Relaxed structures from a DFT study of S substituting for Al at the coincidence interface of NiAl(110) with two sheets of graphene

They can include metastable forms and reference structures, such as a clean host or a free molecule. Learned potentials proposed many of the starting structures, and made any amorphous part.

A periodic cell (Al63Ni64S), relaxed in r2SCAN+rVV10:
128
Lattice="11.4287 0 0 0 11.4287 0 0 0 11.4287" pbc="T T T"
Ni 0.017 0.009 0.018
Ni 2.828 0.026 0.034
Ni 0.021 2.834 0.022
Ni 2.829 2.826 0.031
Ni 5.723 2.852 0.001
Ni 0.001 5.717 0.002
Ni 5.709 5.704 0.002
Ni 8.573 5.709 0.001
Ni 0.001 8.562 0.002
Ni 5.708 8.573 0.001
Ni 8.572 8.568 -0.001
Ni 5.723 11.427 0.004
S 1.3 1.403 1.292
Al 7.138 1.425 1.433
Al 9.931 1.425 1.433
Al 1.44 4.333 1.442
Al 4.284 4.278 1.431
Al 7.144 4.286 1.429
Al 10.002 4.281 1.431
Al 1.431 7.138 1.433
Al 4.292 7.139 1.43
Al 7.144 7.139 1.43
Al 9.997 7.139 1.429
Al 1.439 9.939 1.441
Al 4.283 10 1.43
Al 7.144 9.992 1.43
Al 10 9.996 1.431
Al 4.323 1.428 1.45
Ni 0.034 0.027 2.829
Ni 0.025 2.828 2.833
Ni 2.876 2.875 2.879
Ni 5.728 2.863 2.868
Ni 8.561 2.859 2.865
Ni 2.869 5.725 2.87
Ni 5.716 5.71 2.859
Ni 8.577 5.707 2.861
Ni 11.424 5.718 2.864
Ni 2.868 8.552 2.87
Ni 5.716 8.568 2.859
Ni 8.576 8.571 2.861
Ni 11.423 8.56 2.863
Ni 2.869 11.414 2.87
Ni 5.726 11.416 2.866
Ni 8.561 11.419 2.865
Al 1.447 1.428 4.324
Al 4.285 1.425 4.287
Al 7.145 1.425 4.293
Al 10.007 1.424 4.283
Al 1.429 4.278 4.286
Al 4.288 4.283 4.29
Al 7.147 4.287 4.295
Al 10.012 4.27 4.278
Al 1.429 7.139 4.293
Al 4.295 7.139 4.297
Al 7.147 7.139 4.288
Al 9.998 7.139 4.292
Al 1.43 10 4.285
Al 4.285 9.997 4.287
Al 7.146 9.991 4.293
Al 10.013 10.009 4.277
Ni 0 2.852 5.726
Ni 2.866 2.863 5.729
Ni 5.715 2.853 5.716
Ni 8.577 2.853 5.714
Ni 0.001 5.705 5.711
Ni 2.858 5.71 5.717
Ni 5.72 5.714 5.721
Ni 8.575 5.71 5.718
Ni 0 8.574 5.71
Ni 2.858 8.568 5.717
Ni 5.719 8.566 5.721
Ni 8.576 8.569 5.718
Ni 0.002 11.426 5.725
Ni 2.865 11.417 5.728
Ni 5.712 11.424 5.714
Ni 8.577 11.424 5.712
Al 1.431 1.425 7.138
Al 4.291 1.425 7.146
Al 7.144 1.424 7.146
Al 9.997 1.424 7.144
Al 1.428 4.286 7.146
Al 4.293 4.287 7.148
Al 7.145 4.28 7.147
Al 9.999 4.284 7.144
Al 1.428 7.139 7.146
Al 4.286 7.139 7.148
Al 7.146 7.139 7.148
Al 10.004 7.139 7.144
Al 1.429 9.992 7.145
Al 4.291 9.991 7.147
Al 7.144 9.998 7.145
Al 9.999 9.995 7.143
Ni 2.863 2.86 8.561
Ni 5.712 2.853 8.579
Ni 8.573 2.856 8.575
Ni 11.424 2.857 8.567
Ni -0.001 5.709 8.575
Ni 2.859 5.707 8.578
Ni 5.716 5.71 8.577
Ni 8.573 5.711 8.575
Ni 2.859 8.57 8.577
Ni 5.716 8.569 8.577
Ni 8.573 8.567 8.574
Ni 11.426 8.569 8.574
Ni 2.863 11.419 8.562
Ni 5.711 11.424 8.578
Ni 8.571 11.422 8.573
Ni 11.424 11.42 8.566
Al 1.431 1.425 9.93
Al 4.281 1.424 10.008
Al 7.143 1.424 9.998
Al 9.996 1.424 9.997
Al 1.429 4.281 10.003
Al 4.275 4.269 10.014
Al 7.142 4.284 10.001
Al 10.008 4.276 10.009
Al 1.428 7.139 9.998
Al 4.289 7.139 9.999
Al 7.142 7.139 10.005
Al 10 7.138 10.001
Al 1.429 9.996 10.001
Al 4.275 10.009 10.014
Al 7.142 9.995 10.001
Al 10.006 10 10.007
Ni 8.566 2.857 11.425
Ni 2.861 5.718 11.426
Ni 2.861 8.56 11.425
Ni 8.565 11.421 11.426

A periodic cell (Al53C80Ni54S), relaxed in r2SCAN+rVV10 with the first 58 atoms held:
188
Lattice="8.5725 0 0 0 12.1234 0 -4.1205 0 20.717" pbc="T T T"
C -2.242 1.199 15.523
C -0.816 1.199 15.523
C 2.044 1.199 15.521
C 3.47 1.199 15.521
C -2.959 2.412 15.52
C -0.099 2.412 15.523
C 1.327 2.412 15.523
C 4.187 2.412 15.52
C -2.242 3.624 15.518
C -0.817 3.624 15.521
C 2.045 3.624 15.52
C 3.47 3.624 15.517
C -2.959 4.836 15.518
C -0.098 4.836 15.52
C 1.327 4.836 15.518
C 4.188 4.836 15.517
C -2.242 6.049 15.521
C -0.816 6.049 15.519
C 2.044 6.049 15.517
C 3.47 6.049 15.518
C -2.959 7.262 15.518
C -0.098 7.261 15.52
C 1.327 7.261 15.518
C 4.188 7.262 15.517
C -2.242 8.473 15.518
C -0.817 8.473 15.521
C 2.045 8.473 15.52
C 3.47 8.473 15.517
C -2.959 9.685 15.52
C -0.099 9.686 15.523
C 1.327 9.686 15.523
C 4.187 9.686 15.52
C -2.242 10.898 15.523
C -0.816 10.898 15.523
C 2.044 10.899 15.521
C 3.47 10.899 15.521
C -2.96 12.11 15.522
C -0.098 12.11 15.523
C 1.327 12.11 15.521
C 4.188 12.11 15.52
Al -2.02 2.006 19.077
Al 0.838 2.009 19.075
Al 3.696 2.007 19.075
Al -2.019 6.049 19.073
Al 0.839 6.049 19.079
Al 3.695 6.049 19.073
Al -2.02 10.091 19.077
Al 0.838 10.088 19.075
Al 3.696 10.09 19.075
Ni -3.449 4.03 19.255
Ni -0.593 4.028 19.253
Ni 2.267 4.027 19.254
Ni -3.449 8.068 19.255
Ni -0.593 8.07 19.253
Ni 2.267 8.07 19.254
Ni -3.45 12.11 19.255
Ni -0.588 12.11 19.254
Ni 2.263 12.11 19.255
Al 2.099 4.028 0.448
Al 4.958 4.029 0.448
Al 7.815 4.027 0.45
Al 2.099 8.069 0.448
Al 4.958 8.069 0.448
Ni 0.674 2.006 0.473
Ni 3.529 2.01 0.476
Ni 6.384 2.005 0.474
Ni 0.67 6.049 0.47
Ni 3.527 6.049 0.468
Ni 6.389 6.049 0.473
Al 7.815 8.071 0.45
Ni 0.675 10.092 0.473
Ni 3.529 10.087 0.476
Ni 6.384 10.092 0.473
Al 2.104 12.11 0.454
Al 4.953 12.11 0.456
Al 7.816 12.11 0.454
Al 2.104 2.006 2.488
Al 4.95 2.007 2.485
Al 7.819 2.005 2.476
Ni 0.675 4.025 2.463
Ni 3.525 4.033 2.457
Ni 6.384 4.026 2.465
Al 2.095 6.049 2.477
Al 4.958 6.049 2.475
Al 7.816 6.049 2.479
Ni 0.676 8.072 2.463
Ni 3.525 8.064 2.457
Ni 6.384 8.071 2.464
Al 2.104 10.091 2.488
Al 4.95 10.09 2.485
Al 7.82 10.092 2.476
Ni 0.682 12.11 2.474
Ni 3.526 12.11 2.49
Ni 6.378 12.11 2.471
Ni 0.681 1.996 4.507
Ni 3.523 2.013 4.524
Ni 6.388 2.012 4.485
Al -0.754 4.027 4.486
Al 2.097 4.027 4.497
Al 4.95 4.033 4.49
Ni 0.671 6.049 4.509
Ni 3.522 6.049 4.487
Ni 6.384 6.049 4.501
Al -0.754 8.07 4.486
Al 2.097 8.07 4.497
Al 4.95 8.064 4.489
Ni 0.681 10.101 4.508
Ni 3.523 10.084 4.525
Ni 6.388 10.084 4.484
Al -0.76 12.111 4.487
Al 2.13 12.11 4.544
Al 4.949 12.11 4.525
Al -0.775 2.016 6.5
Al 2.086 1.993 6.543
Al 4.989 2.026 6.498
Ni 0.658 4.025 6.507
Ni 3.518 4.002 6.516
Ni 6.387 4.05 6.487
Al -0.755 6.049 6.521
Al 2.1 6.048 6.516
Al 4.935 6.048 6.514
Ni 6.387 8.047 6.487
Ni 0.658 8.073 6.507
Ni 3.518 8.095 6.515
Al -0.775 10.082 6.499
Al 2.087 10.104 6.543
Al 4.99 10.072 6.498
Ni 0.651 12.11 6.496
Ni 6.412 12.111 6.493
Ni 3.636 12.11 6.66
Ni 0.591 2.023 8.427
Ni 3.574 2.008 8.43
Ni 6.4 2.039 8.426
Ni 0.678 6.049 8.442
Ni 3.503 6.049 8.435
Ni 6.38 6.048 8.421
Ni 0.59 10.073 8.427
Ni 3.575 10.088 8.43
Ni 6.401 10.059 8.425
Al -0.777 4.042 8.624
Al 2.089 4.014 8.604
Al 4.952 4.059 8.601
Al 4.953 8.038 8.601
Al -0.778 8.055 8.625
Al 2.089 8.083 8.604
Al -0.81 12.11 8.605
Al 1.889 12.11 8.641
S 4.146 12.11 9.075
C -1.574 0.026 12.199
C 1.289 0.026 12.203
C 2.713 0.026 12.215
C 5.575 0.026 12.209
C -0.854 1.239 12.197
C 0.569 1.239 12.197
C 3.432 1.239 12.211
C 4.856 1.239 12.207
C 5.575 2.45 12.188
C -1.573 2.45 12.187
C 1.288 2.451 12.191
C 2.713 2.45 12.194
C -0.855 3.663 12.178
C 0.57 3.663 12.18
C 3.431 3.663 12.18
C 4.856 3.663 12.177
C -1.573 4.876 12.174
C 1.288 4.876 12.173
C 2.713 4.876 12.171
C 5.575 4.876 12.173
C -0.854 6.088 12.174
C 0.569 6.088 12.17
C 3.432 6.088 12.169
C 4.856 6.088 12.172
C -1.573 7.3 12.174
C 1.288 7.3 12.173
C 2.713 7.3 12.172
C 5.575 7.3 12.174
C -0.855 8.513 12.179
C 0.57 8.513 12.181
C 3.431 8.513 12.181
C 4.856 8.513 12.178
C -1.573 9.725 12.188
C 1.288 9.725 12.192
C 2.713 9.726 12.195
C 5.575 9.726 12.19
C -0.854 10.937 12.197
C 0.569 10.937 12.198
C 3.432 10.937 12.213
C 4.856 10.937 12.209

A periodic cell (Al53C80Ni54S), relaxed in r2SCAN+rVV10 with the first 58 atoms held:
188
Lattice="8.5725 0 0 0 12.1234 0 -4.1205 0 20.717" pbc="T T T"
C -2.242 1.199 15.523
C -0.816 1.199 15.523
C 2.044 1.199 15.521
C 3.47 1.199 15.521
C -2.959 2.412 15.52
C -0.099 2.412 15.523
C 1.327 2.412 15.523
C 4.187 2.412 15.52
C -2.242 3.624 15.518
C -0.817 3.624 15.521
C 2.045 3.624 15.52
C 3.47 3.624 15.517
C -2.959 4.836 15.518
C -0.098 4.836 15.52
C 1.327 4.836 15.518
C 4.188 4.836 15.517
C -2.242 6.049 15.521
C -0.816 6.049 15.519
C 2.044 6.049 15.517
C 3.47 6.049 15.518
C -2.959 7.262 15.518
C -0.098 7.261 15.52
C 1.327 7.261 15.518
C 4.188 7.262 15.517
C -2.242 8.473 15.518
C -0.817 8.473 15.521
C 2.045 8.473 15.52
C 3.47 8.473 15.517
C -2.959 9.685 15.52
C -0.099 9.686 15.523
C 1.327 9.686 15.523
C 4.187 9.686 15.52
C -2.242 10.898 15.523
C -0.816 10.898 15.523
C 2.044 10.899 15.521
C 3.47 10.899 15.521
C -2.96 12.11 15.522
C -0.098 12.11 15.523
C 1.327 12.11 15.521
C 4.188 12.11 15.52
Al -2.02 2.006 19.077
Al 0.838 2.009 19.075
Al 3.696 2.007 19.075
Al -2.019 6.049 19.073
Al 0.839 6.049 19.079
Al 3.695 6.049 19.073
Al -2.02 10.091 19.077
Al 0.838 10.088 19.075
Al 3.696 10.09 19.075
Ni -3.449 4.03 19.255
Ni -0.593 4.028 19.253
Ni 2.267 4.027 19.254
Ni -3.449 8.068 19.255
Ni -0.593 8.07 19.253
Ni 2.267 8.07 19.254
Ni -3.45 12.11 19.255
Ni -0.588 12.11 19.254
Ni 2.263 12.11 19.255
Al 4.957 8.07 0.447
Al 7.816 8.07 0.449
Al 2.101 12.112 0.45
Al 4.957 12.11 0.449
Al 7.816 12.11 0.449
Ni 0.669 2.01 0.474
Ni 3.533 2.01 0.474
Ni 6.386 2.006 0.476
Al 2.102 4.028 0.454
Al 4.962 4.029 0.454
Al 7.811 4.028 0.455
Ni 0.67 6.046 0.474
Ni 3.532 6.048 0.473
Ni 6.387 6.051 0.477
Al 2.101 8.068 0.45
Ni 0.674 10.09 0.473
Ni 3.528 10.09 0.47
Ni 6.386 10.09 0.469
Al 2.106 2.011 2.477
Al 4.963 2.01 2.489
Al 7.808 2.009 2.485
Ni 0.664 4.028 2.471
Ni 3.541 4.029 2.475
Ni 6.384 4.029 2.49
Al 2.105 6.047 2.477
Al 4.962 6.048 2.488
Al 7.808 6.049 2.485
Ni 0.67 8.067 2.465
Ni 3.534 8.067 2.463
Ni 6.383 8.075 2.457
Al 2.102 10.091 2.479
Al 4.953 10.09 2.477
Al 7.816 10.091 2.476
Ni 0.67 12.114 2.465
Ni 3.534 12.114 2.464
Ni 6.383 12.106 2.457
Ni 0.674 2.004 4.484
Ni 3.54 2.021 4.51
Ni 6.381 2.004 4.526
Al -0.765 4.03 4.525
Al 2.099 4.03 4.488
Al 4.989 4.03 4.546
Ni 3.54 6.039 4.508
Ni 0.674 6.055 4.485
Ni 6.381 6.056 4.525
Al -0.764 8.076 4.49
Al 2.105 8.069 4.486
Al 4.955 8.07 4.498
Ni 0.67 10.092 4.501
Ni 3.529 10.092 4.508
Ni 6.381 10.091 4.487
Al -0.763 12.107 4.49
Al 2.105 12.114 4.486
Al 4.955 12.113 4.498
Ni 6.376 0.016 6.515
Al -0.723 1.992 6.498
Al 2.083 2.002 6.499
Al 4.946 2.025 6.548
Ni 0.698 4.031 6.493
Ni 3.509 4.031 6.497
Al 4.945 6.036 6.545
Al -0.724 6.07 6.497
Al 2.083 6.059 6.501
Ni 6.376 8.045 6.517
Ni 0.673 8.094 6.487
Ni 3.518 8.068 6.508
Al -0.779 10.092 6.515
Al 2.105 10.092 6.522
Al 4.958 10.092 6.515
Ni 0.674 12.091 6.487
Ni 3.518 12.117 6.509
Ni 6.497 4.031 6.662
Ni 0.689 1.979 8.427
Ni 3.444 1.993 8.429
Ni 6.442 2.012 8.433
Ni 0.683 6.081 8.428
Ni 3.449 6.066 8.429
Ni 6.439 6.054 8.429
Ni 0.669 10.093 8.423
Ni 3.54 10.094 8.441
Ni 6.357 10.091 8.434
Al 4.95 0.008 8.607
Al 2.05 4.032 8.606
Al 4.75 4.029 8.643
Al -0.762 8.106 8.602
Al 2.082 8.085 8.62
Al 4.947 8.056 8.609
Al -0.762 12.081 8.6
Al 2.081 12.097 8.628
S -1.564 4.035 9.075
C -1.54 0 12.178
C 1.321 0 12.176
C 2.746 0 12.174
C 5.607 0 12.178
C -0.822 1.213 12.19
C 0.603 1.212 12.186
C 3.464 1.213 12.185
C 4.889 1.213 12.187
C -1.541 2.425 12.208
C 1.321 2.424 12.194
C 2.745 2.424 12.194
C 5.608 2.424 12.202
C -0.822 3.637 12.219
C 0.602 3.636 12.203
C 3.464 3.637 12.199
C 4.889 3.637 12.204
C -1.54 4.849 12.219
C 1.321 4.849 12.193
C 2.745 4.849 12.194
C 5.608 4.85 12.212
C -0.822 6.061 12.196
C 0.602 6.061 12.185
C 3.464 6.061 12.187
C 4.888 6.061 12.194
C -1.541 7.273 12.18
C 1.321 7.274 12.177
C 2.746 7.273 12.177
C 5.607 7.273 12.181
C -0.822 8.486 12.17
C 0.603 8.486 12.172
C 3.464 8.486 12.173
C 4.889 8.486 12.171
C -1.541 9.699 12.169
C 1.321 9.698 12.171
C 2.745 9.698 12.17
C 5.608 9.699 12.17
C -0.822 10.91 12.173
C 0.602 10.91 12.171
C 3.465 10.91 12.171
C 4.889 10.91 12.173

A periodic cell (Al53C80Ni54S), relaxed in r2SCAN+rVV10 with the first 58 atoms held:
188
Lattice="8.5725 0 0 0 12.1234 0 -4.1205 0 20.717" pbc="T T T"
C -2.242 1.199 15.523
C -0.816 1.199 15.523
C 2.044 1.199 15.521
C 3.47 1.199 15.521
C -2.959 2.412 15.52
C -0.099 2.412 15.523
C 1.327 2.412 15.523
C 4.187 2.412 15.52
C -2.242 3.624 15.518
C -0.817 3.624 15.521
C 2.045 3.624 15.52
C 3.47 3.624 15.517
C -2.959 4.836 15.518
C -0.098 4.836 15.52
C 1.327 4.836 15.518
C 4.188 4.836 15.517
C -2.242 6.049 15.521
C -0.816 6.049 15.519
C 2.044 6.049 15.517
C 3.47 6.049 15.518
C -2.959 7.262 15.518
C -0.098 7.261 15.52
C 1.327 7.261 15.518
C 4.188 7.262 15.517
C -2.242 8.473 15.518
C -0.817 8.473 15.521
C 2.045 8.473 15.52
C 3.47 8.473 15.517
C -2.959 9.685 15.52
C -0.099 9.686 15.523
C 1.327 9.686 15.523
C 4.187 9.686 15.52
C -2.242 10.898 15.523
C -0.816 10.898 15.523
C 2.044 10.899 15.521
C 3.47 10.899 15.521
C -2.96 12.11 15.522
C -0.098 12.11 15.523
C 1.327 12.11 15.521
C 4.188 12.11 15.52
Al -2.02 2.006 19.077
Al 0.838 2.009 19.075
Al 3.696 2.007 19.075
Al -2.019 6.049 19.073
Al 0.839 6.049 19.079
Al 3.695 6.049 19.073
Al -2.02 10.091 19.077
Al 0.838 10.088 19.075
Al 3.696 10.09 19.075
Ni -3.449 4.03 19.255
Ni -0.593 4.028 19.253
Ni 2.267 4.027 19.254
Ni -3.449 8.068 19.255
Ni -0.593 8.07 19.253
Ni 2.267 8.07 19.254
Ni -3.45 12.11 19.255
Ni -0.588 12.11 19.254
Ni 2.263 12.11 19.255
Al 4.957 8.07 0.448
Al 7.816 8.07 0.448
Al 2.101 12.113 0.45
Al 7.816 12.111 0.448
Ni 0.668 2.009 0.474
Ni 3.532 2.011 0.475
Ni 6.387 2.006 0.477
Al 2.099 4.029 0.455
Al 4.962 4.029 0.454
Al 7.812 4.029 0.455
Ni 0.668 6.048 0.473
Ni 3.531 6.047 0.474
Ni 6.388 6.052 0.476
Al 2.1 8.069 0.45
Ni 0.673 10.091 0.471
Ni 3.527 10.09 0.474
Ni 6.387 10.09 0.469
Al 4.957 12.111 0.45
Al 2.095 2.011 2.477
Al 4.965 2.009 2.486
Al 7.811 2.01 2.489
Ni 0.66 4.029 2.475
Ni 3.537 4.029 2.472
Ni 6.389 4.03 2.49
Al 2.095 6.048 2.477
Al 4.965 6.05 2.485
Al 7.811 6.048 2.489
Ni 0.667 8.068 2.464
Ni 3.531 8.068 2.465
Ni 6.391 8.075 2.457
Al 2.099 10.091 2.479
Al 4.957 10.091 2.477
Al 7.82 10.091 2.478
Ni 0.667 12.114 2.464
Ni 3.531 12.114 2.466
Ni 6.391 12.106 2.458
Ni 0.66 2.021 4.509
Ni 3.527 2.005 4.486
Ni 6.392 2.004 4.526
Al -0.788 4.031 4.546
Al 2.102 4.03 4.489
Al 4.965 4.03 4.525
Ni 0.662 6.04 4.51
Ni 3.526 6.056 4.484
Ni 6.392 6.057 4.526
Al -0.755 8.07 4.498
Al 2.096 8.07 4.487
Al 4.964 8.076 4.49
Ni 0.671 10.092 4.51
Ni 3.53 10.092 4.502
Ni 6.393 10.091 4.488
Al -0.754 12.114 4.499
Al 2.096 12.114 4.487
Al 4.965 12.107 4.491
Ni 6.397 0.016 6.517
Al -0.745 2.026 6.547
Al 2.117 2.002 6.502
Al 4.925 1.992 6.499
Ni 0.691 4.031 6.497
Ni 3.503 4.031 6.494
Al -0.745 6.037 6.545
Al 2.118 6.059 6.503
Al 4.924 6.071 6.497
Ni 6.397 8.046 6.517
Ni 0.683 8.068 6.509
Ni 3.528 8.095 6.488
Al -0.758 10.093 6.516
Al 2.096 10.093 6.523
Al 4.979 10.093 6.516
Ni 0.683 12.117 6.509
Ni 3.527 12.091 6.489
Ni 6.276 4.032 6.663
Ni 0.754 1.995 8.431
Ni 3.513 1.98 8.429
Ni 6.335 2.013 8.434
Ni 0.75 6.068 8.431
Ni 3.517 6.08 8.428
Ni 6.337 6.056 8.431
Ni 0.662 10.094 8.444
Ni 3.533 10.094 8.424
Ni 6.415 10.092 8.435
Al -0.749 0.007 8.608
Al -0.551 4.03 8.642
Al 2.149 4.033 8.606
Al -0.747 8.058 8.61
Al 2.12 8.086 8.622
Al 4.961 8.106 8.604
Al 2.118 12.099 8.628
Al 4.964 12.081 8.601
S 5.76 4.036 9.072
C -0.82 1.165 12.193
C 0.604 1.165 12.19
C 3.466 1.165 12.191
C 4.89 1.165 12.193
C -1.539 2.377 12.206
C 1.323 2.376 12.198
C 2.747 2.377 12.199
C 5.609 2.377 12.211
C -0.82 3.589 12.211
C 0.605 3.589 12.204
C 3.467 3.589 12.207
C 4.89 3.589 12.221
C -1.539 4.802 12.218
C 1.323 4.802 12.201
C 2.748 4.801 12.198
C 5.609 4.802 12.223
C -0.82 6.013 12.202
C 0.604 6.014 12.194
C 3.466 6.014 12.192
C 4.891 6.013 12.201
C -1.539 7.226 12.188
C 1.323 7.226 12.185
C 2.748 7.226 12.183
C 5.609 7.225 12.187
C -0.82 8.439 12.179
C 0.605 8.438 12.18
C 3.466 8.438 12.18
C 4.891 8.438 12.177
C -1.539 9.651 12.177
C 1.323 9.651 12.177
C 2.747 9.651 12.177
C 5.609 9.651 12.177
C -0.82 10.863 12.18
C 0.604 10.863 12.177
C 3.466 10.863 12.178
C 4.89 10.863 12.179
C -1.539 12.075 12.184
C 1.323 12.075 12.181
C 2.747 12.075 12.181
C 5.609 12.075 12.184

A periodic cell (Al53C80Ni54S), relaxed in r2SCAN+rVV10 with the first 58 atoms held:
188
Lattice="8.5725 0 0 0 12.1234 0 -4.1205 0 20.717" pbc="T T T"
C -2.242 1.199 15.523
C -0.816 1.199 15.523
C 2.044 1.199 15.521
C 3.47 1.199 15.521
C -2.959 2.412 15.52
C -0.099 2.412 15.523
C 1.327 2.412 15.523
C 4.187 2.412 15.52
C -2.242 3.624 15.518
C -0.817 3.624 15.521
C 2.045 3.624 15.52
C 3.47 3.624 15.517
C -2.959 4.836 15.518
C -0.098 4.836 15.52
C 1.327 4.836 15.518
C 4.188 4.836 15.517
C -2.242 6.049 15.521
C -0.816 6.049 15.519
C 2.044 6.049 15.517
C 3.47 6.049 15.518
C -2.959 7.262 15.518
C -0.098 7.261 15.52
C 1.327 7.261 15.518
C 4.188 7.262 15.517
C -2.242 8.473 15.518
C -0.817 8.473 15.521
C 2.045 8.473 15.52
C 3.47 8.473 15.517
C -2.959 9.685 15.52
C -0.099 9.686 15.523
C 1.327 9.686 15.523
C 4.187 9.686 15.52
C -2.242 10.898 15.523
C -0.816 10.898 15.523
C 2.044 10.899 15.521
C 3.47 10.899 15.521
C -2.96 12.11 15.522
C -0.098 12.11 15.523
C 1.327 12.11 15.521
C 4.188 12.11 15.52
Al -2.02 2.006 19.077
Al 0.838 2.009 19.075
Al 3.696 2.007 19.075
Al -2.019 6.049 19.073
Al 0.839 6.049 19.079
Al 3.695 6.049 19.073
Al -2.02 10.091 19.077
Al 0.838 10.088 19.075
Al 3.696 10.09 19.075
Ni -3.449 4.03 19.255
Ni -0.593 4.028 19.253
Ni 2.267 4.027 19.254
Ni -3.449 8.068 19.255
Ni -0.593 8.07 19.253
Ni 2.267 8.07 19.254
Ni -3.45 12.11 19.255
Ni -0.588 12.11 19.254
Ni 2.263 12.11 19.255
Al 2.101 8.069 0.449
Al 4.957 8.067 0.45
Al 7.814 8.069 0.448
Al 2.101 12.11 0.448
Al 7.813 12.11 0.448
Ni 0.67 2.005 0.477
Ni 3.527 2.01 0.474
Ni 6.39 2.009 0.474
Al 2.096 4.027 0.455
Al 4.959 4.028 0.454
Al 7.819 4.028 0.455
Ni 3.526 6.046 0.474
Ni 6.39 6.047 0.474
Ni 0.671 6.051 0.476
Ni 0.67 10.09 0.469
Ni 3.531 10.089 0.474
Ni 6.384 10.089 0.47
Al 4.958 12.112 0.452
Al 2.092 2.007 2.485
Al 4.962 2.01 2.477
Al 7.819 2.009 2.489
Ni 0.669 4.027 2.491
Ni 3.52 4.027 2.472
Ni 6.397 4.028 2.476
Al 2.092 6.048 2.486
Al 4.962 6.045 2.477
Al 7.819 6.046 2.489
Ni 0.667 8.074 2.457
Ni 3.526 8.066 2.466
Ni 6.39 8.066 2.463
Al 2.1 10.089 2.476
Al 4.958 10.089 2.48
Al 7.81 10.089 2.478
Ni 0.667 12.105 2.457
Ni 3.526 12.112 2.466
Ni 6.39 12.113 2.464
Ni 0.665 2.001 4.526
Ni 3.53 2.001 4.485
Ni 6.396 2.017 4.509
Al -0.728 4.027 4.546
Al 2.091 4.027 4.527
Al 4.954 4.027 4.489
Ni 6.396 6.036 4.508
Ni 0.665 6.053 4.526
Ni 3.529 6.052 4.486
Al -0.761 8.067 4.498
Al 2.092 8.073 4.491
Al 4.961 8.066 4.487
Ni 0.664 10.089 4.487
Ni 3.526 10.088 4.502
Ni 6.385 10.089 4.51
Al -0.761 12.11 4.498
Al 2.092 12.104 4.491
Al 4.96 12.111 4.487
Ni 0.66 0.012 6.517
Al -0.771 2.021 6.546
Al 2.132 1.988 6.5
Al 4.939 1.998 6.499
Ni 3.554 4.027 6.497
Ni 6.365 4.027 6.499
Al -0.771 6.032 6.546
Al 2.131 6.065 6.501
Al 4.939 6.056 6.499
Ni 0.659 8.041 6.517
Ni 3.529 8.09 6.488
Ni 6.373 8.064 6.508
Al -0.757 10.088 6.516
Al 2.076 10.088 6.515
Al 4.96 10.088 6.523
Ni 3.529 12.086 6.488
Ni 6.373 12.112 6.508
Ni 0.778 4.027 6.664
Ni 0.718 2.002 8.433
Ni 3.545 1.971 8.426
Ni 6.301 1.99 8.428
Ni 0.717 6.049 8.435
Ni 3.545 6.079 8.428
Ni 6.301 6.063 8.426
Ni 0.643 10.089 8.436
Ni 3.52 10.089 8.424
Ni 6.397 10.086 8.441
Al -0.771 0.001 8.607
Al -0.973 4.026 8.647
Al 4.903 4.025 8.612
Al -0.77 8.052 8.609
Al 2.094 8.099 8.598
Al 4.938 8.085 8.626
Al 2.094 12.077 8.604
Al 4.939 12.091 8.624
S 1.282 4.026 9.077
C -1.524 0.004 12.182
C 1.338 0.004 12.179
C 2.763 0.004 12.178
C 5.624 0.004 12.181
C -0.805 1.216 12.191
C 0.619 1.217 12.191
C 3.481 1.217 12.184
C 4.906 1.217 12.186
C -1.524 2.428 12.198
C 1.338 2.429 12.208
C 2.762 2.429 12.194
C 5.624 2.428 12.194
C -0.805 3.641 12.21
C 0.62 3.641 12.225
C 3.481 3.641 12.197
C 4.906 3.641 12.194
C -1.524 4.854 12.203
C 1.338 4.854 12.222
C 2.762 4.854 12.206
C 5.624 4.854 12.199
C -0.805 6.066 12.201
C 0.619 6.065 12.205
C 3.482 6.065 12.192
C 4.906 6.065 12.194
C -1.524 7.277 12.187
C 1.338 7.278 12.189
C 2.763 7.278 12.185
C 5.624 7.277 12.185
C -0.805 8.49 12.18
C 0.619 8.49 12.18
C 3.481 8.491 12.179
C 4.906 8.49 12.177
C -1.524 9.703 12.177
C 1.338 9.703 12.176
C 2.762 9.703 12.176
C 5.625 9.703 12.177
C -0.805 10.915 12.179
C 0.619 10.915 12.175
C 3.481 10.914 12.176
C 4.905 10.915 12.177
